Relaxed crystal structures

YZr2B6 (P6/mmm), relaxed in r2SCAN:
{"group": "P6/mmm", "cell": {"a": 3.201, "c": 10.995}, "sites": [["Y", "1a", 0, 0, 0], ["Zr", "2e", 0, 0, 0.3402], ["B", "4h", "1/3", "2/3", 0.1795], ["B", "2d", "1/3", "2/3", 0.5]]}

YZrNbB6 (P6mm), relaxed in r2SCAN:
{"group": "P6mm", "cell": {"a": 3.165, "c": 10.785}, "sites": [["Y", "1a", 0, 0, 0], ["Zr", "1a", 0, 0, 0.3496], ["Nb", "1a", 0, 0, 0.6642], ["B", "2b", "1/3", "2/3", 0.1848], ["B", "2b", "1/3", "2/3", 0.5121], ["B", "2b", "1/3", "2/3", 0.8186]]}

YHfTaB6 (P6mm), relaxed in r2SCAN:
{"group": "P6mm", "cell": {"a": 3.147, "c": 10.698}, "sites": [["Y", "1a", 0, 0, 0], ["Hf", "1a", 0, 0, 0.3494], ["Ta", "1a", 0, 0, 0.6617], ["B", "2b", "1/3", "2/3", 0.1872], ["B", "2b", "1/3", "2/3", 0.5092], ["B", "2b", "1/3", "2/3", 0.8165]]}

YCo2Si2 (I4/mmm), relaxed in PBEsol:
{"group": "I4/mmm", "cell": {"a": 3.831, "c": 9.683}, "sites": [["Y", "2a", 0, 0, 0], ["Co", "4d", 0, 0.5, 0.25], ["Si", "4e", 0, 0, 0.3713]]}

YCo2B2 (I4/mmm), relaxed in PBEsol:
{"group": "I4/mmm", "cell": {"a": 3.511, "c": 9.28}, "sites": [["Y", "2a", 0, 0, 0], ["Co", "4d", 0, 0.5, 0.25], ["B", "4e", 0, 0, 0.3497]]}

YCoNiSi2 (I-4m2), relaxed in PBEsol:
{"group": "I-4m2", "cell": {"a": 3.878, "c": 9.59}, "sites": [["Y", "2a", 0, 0, 0], ["Co", "2c", 0, 0.5, 0.25], ["Ni", "2d", 0, 0.5, 0.75], ["Si", "4e", 0, 0, 0.3727]]}

Y2ZrNb2B10 (P6mm), relaxed in r2SCAN:
{"group": "P6mm", "cell": {"a": 3.159, "c": 18.056}, "sites": [["Y", "1a", 0, 0, 0], ["Zr", "1a", 0, 0, 0.2089], ["Nb", "1a", 0, 0, 0.3968], ["Y", "1a", 0, 0, 0.5978], ["Nb", "1a", 0, 0, 0.7994], ["B", "2b", "1/3", "2/3", 0.1103], ["B", "2b", "1/3", "2/3", 0.3059], ["B", "2b", "1/3", "2/3", 0.489], ["B", "2b", "1/3", "2/3", 0.7075], ["B", "2b", "1/3", "2/3", 0.8914]]}

YVB4 (P6/mmm), relaxed in r2SCAN:
{"group": "P6/mmm", "cell": {"a": 3.086, "c": 7.023}, "sites": [["Y", "1a", 0, 0, 0], ["V", "1b", 0, 0, 0.5], ["B", "4h", "1/3", "2/3", 0.2859]]}

YCu2Si2 (I4/mmm), relaxed in PBEsol:
{"group": "I4/mmm", "cell": {"a": 3.929, "c": 9.881}, "sites": [["Y", "2a", 0, 0, 0], ["Cu", "4d", 0, 0.5, 0.25], ["Si", "4e", 0, 0, 0.3815]]}

YZr2B6 (P6/mmm), relaxed in r2SCAN:
{"group": "P6/mmm", "cell": {"a": 5.561, "c": 3.645}, "sites": [["Y", "1a", 0, 0, 0], ["Zr", "2c", "1/3", "2/3", 0], ["B", "6k", 0.3379, 0, 0.5]]}

YNbB4 (P6/mmm), relaxed in r2SCAN:
{"group": "P6/mmm", "cell": {"a": 3.174, "c": 14.419}, "sites": [["Y", "2e", 0, 0, 0.137], ["Nb", "2e", 0, 0, 0.389], ["B", "2c", "1/3", "2/3", 0], ["B", "4h", "1/3", "2/3", 0.2719], ["B", "2d", "1/3", "2/3", 0.5]]}

YNbB4 (Pmmm), relaxed in r2SCAN:
{"group": "Pmmm", "cell": {"a": 3.164, "b": 5.549, "c": 3.575}, "sites": [["Y", "1a", 0, 0, 0], ["Nb", "1f", 0.5, 0.5, 0], ["B", "2n", 0, 0.341, 0.5], ["B", "2p", 0.5, 0.1811, 0.5]]}
